Relaxed structures from a DFT study of CHCCH adsorbed on Ir(111)

They can include metastable forms and reference structures, such as a clean host or a free molecule. Learned potentials proposed many of the starting structures, and made any amorphous part.

A slab (C3H2Ir96), relaxed in rev-vdW-DF2 with the first 64 atoms held:
101
Lattice="10.9144 0 0 -5.4572 9.4522 0 0 0 27.5" pbc="T T F"
Ir 1.364 0.788 6
Ir 4.093 0.788 6
Ir 6.822 0.788 6
Ir 9.55 0.788 6
Ir 0 3.151 6
Ir 2.729 3.151 6
Ir 5.457 3.151 6
Ir 8.186 3.151 6
Ir -1.364 5.514 6
Ir 1.364 5.514 6
Ir 4.093 5.514 6
Ir 6.822 5.514 6
Ir -2.729 7.877 6
Ir 0 7.877 6
Ir 2.729 7.877 6
Ir 5.457 7.877 6
Ir 0 0 8.228
Ir 2.729 0 8.228
Ir 5.457 0 8.228
Ir 8.186 0 8.228
Ir -1.364 2.363 8.228
Ir 1.364 2.363 8.228
Ir 4.093 2.363 8.228
Ir 6.822 2.363 8.228
Ir -2.729 4.726 8.228
Ir 0 4.726 8.228
Ir 2.729 4.726 8.228
Ir 5.457 4.726 8.228
Ir -4.093 7.089 8.228
Ir -1.364 7.089 8.228
Ir 1.364 7.089 8.228
Ir 4.093 7.089 8.228
Ir 0 1.575 10.456
Ir 2.729 1.575 10.456
Ir 5.457 1.575 10.456
Ir 8.186 1.575 10.456
Ir -1.364 3.938 10.456
Ir 1.364 3.938 10.456
Ir 4.093 3.938 10.456
Ir 6.822 3.938 10.456
Ir -2.729 6.301 10.456
Ir 0 6.301 10.456
Ir 2.729 6.301 10.456
Ir 5.457 6.301 10.456
Ir -4.093 8.665 10.456
Ir -1.364 8.665 10.456
Ir 1.364 8.665 10.456
Ir 4.093 8.665 10.456
Ir 1.364 0.788 12.684
Ir 4.093 0.788 12.684
Ir 6.822 0.788 12.684
Ir 9.55 0.788 12.684
Ir 0 3.151 12.684
Ir 2.729 3.151 12.684
Ir 5.457 3.151 12.684
Ir 8.186 3.151 12.684
Ir -1.364 5.514 12.684
Ir 1.364 5.514 12.684
Ir 4.093 5.514 12.684
Ir 6.822 5.514 12.684
Ir -2.729 7.877 12.684
Ir 0 7.877 12.684
Ir 2.729 7.877 12.684
Ir 5.457 7.877 12.684
Ir 5.45 0.008 14.899
Ir 8.184 0.002 14.898
Ir -1.361 2.361 14.891
Ir 1.375 2.363 14.892
Ir 4.106 2.375 14.912
Ir 6.822 2.379 14.92
Ir -2.725 4.734 14.901
Ir 0.002 4.729 14.901
Ir 2.749 4.722 14.91
Ir 5.462 4.726 14.897
Ir -1.375 7.082 14.905
Ir 1.367 7.09 14.895
Ir 4.099 7.084 14.889
Ir 6.823 7.072 14.921
Ir -2.728 9.449 14.904
Ir 5.462 9.441 14.9
Ir 0.021 1.555 17.077
Ir 2.749 1.575 17.082
Ir 5.467 1.563 17.081
Ir 8.207 1.55 17.078
Ir -1.279 3.899 17.074
Ir 1.376 3.924 17.08
Ir 0.007 6.301 17.075
Ir 2.675 6.332 17.061
Ir -1.365 8.649 17.08
Ir -4.087 8.678 17.085
Ir 1.358 8.671 17.077
Ir 4.093 8.668 17.077
Ir 4.069 3.926 17.212
Ir 6.918 3.878 17.166
Ir -2.691 6.308 17.22
Ir 5.405 6.337 17.165
C 6.159 5.101 18.691
C 4.771 5.008 18.813
C 7.543 5.208 18.817
H -2.776 4.866 19.669
H 4.185 5.349 19.671

A slab (C3H2Ir96), relaxed in rev-vdW-DF2 with the first 64 atoms held:
101
Lattice="10.9144 0 0 -5.4572 9.4522 0 0 0 27.5" pbc="T T F"
Ir 1.364 0.788 6
Ir 4.093 0.788 6
Ir 6.822 0.788 6
Ir 9.55 0.788 6
Ir 0 3.151 6
Ir 2.729 3.151 6
Ir 5.457 3.151 6
Ir 8.186 3.151 6
Ir -1.364 5.514 6
Ir 1.364 5.514 6
Ir 4.093 5.514 6
Ir 6.822 5.514 6
Ir -2.729 7.877 6
Ir 0 7.877 6
Ir 2.729 7.877 6
Ir 5.457 7.877 6
Ir 0 0 8.228
Ir 2.729 0 8.228
Ir 5.457 0 8.228
Ir 8.186 0 8.228
Ir -1.364 2.363 8.228
Ir 1.364 2.363 8.228
Ir 4.093 2.363 8.228
Ir 6.822 2.363 8.228
Ir -2.729 4.726 8.228
Ir 0 4.726 8.228
Ir 2.729 4.726 8.228
Ir 5.457 4.726 8.228
Ir -4.093 7.089 8.228
Ir -1.364 7.089 8.228
Ir 1.364 7.089 8.228
Ir 4.093 7.089 8.228
Ir 0 1.575 10.456
Ir 2.729 1.575 10.456
Ir 5.457 1.575 10.456
Ir 8.186 1.575 10.456
Ir -1.364 3.938 10.456
Ir 1.364 3.938 10.456
Ir 4.093 3.938 10.456
Ir 6.822 3.938 10.456
Ir -2.729 6.301 10.456
Ir 0 6.301 10.456
Ir 2.729 6.301 10.456
Ir 5.457 6.301 10.456
Ir -4.093 8.665 10.456
Ir -1.364 8.665 10.456
Ir 1.364 8.665 10.456
Ir 4.093 8.665 10.456
Ir 1.364 0.788 12.684
Ir 4.093 0.788 12.684
Ir 6.822 0.788 12.684
Ir 9.55 0.788 12.684
Ir 0 3.151 12.684
Ir 2.729 3.151 12.684
Ir 5.457 3.151 12.684
Ir 8.186 3.151 12.684
Ir -1.364 5.514 12.684
Ir 1.364 5.514 12.684
Ir 4.093 5.514 12.684
Ir 6.822 5.514 12.684
Ir -2.729 7.877 12.684
Ir 0 7.877 12.684
Ir 2.729 7.877 12.684
Ir 5.457 7.877 12.684
Ir -1.362 2.366 14.885
Ir 1.368 2.358 14.9
Ir 4.099 2.356 14.889
Ir 6.824 2.357 14.894
Ir -2.719 4.738 14.907
Ir 0.004 4.737 14.901
Ir 2.732 4.727 14.893
Ir 5.466 4.727 14.895
Ir -4.076 7.093 14.902
Ir -1.36 7.084 14.909
Ir 1.353 7.086 14.901
Ir 4.095 7.082 14.907
Ir -5.448 9.445 14.892
Ir -2.704 9.431 14.934
Ir -0.018 9.428 14.938
Ir 2.725 9.443 14.89
Ir 0.004 1.558 17.075
Ir 2.715 1.623 17.071
Ir 5.493 1.617 17.071
Ir 8.197 1.558 17.075
Ir -1.349 3.868 17.055
Ir 1.383 3.93 17.081
Ir 4.108 3.941 17.081
Ir 6.828 3.933 17.081
Ir 2.738 6.292 17.083
Ir 5.476 6.288 17.08
Ir -4.124 8.661 17.077
Ir 1.418 8.658 17.074
Ir 4.104 8.657 17.082
Ir -2.721 6.257 17.173
Ir 0.026 6.251 17.175
Ir -1.361 8.764 17.255
C -1.34 6.278 18.783
C -1.349 7.639 19.073
C -1.356 8.916 19.29
H -1.346 5.517 19.57
H 4.101 0.249 20.035
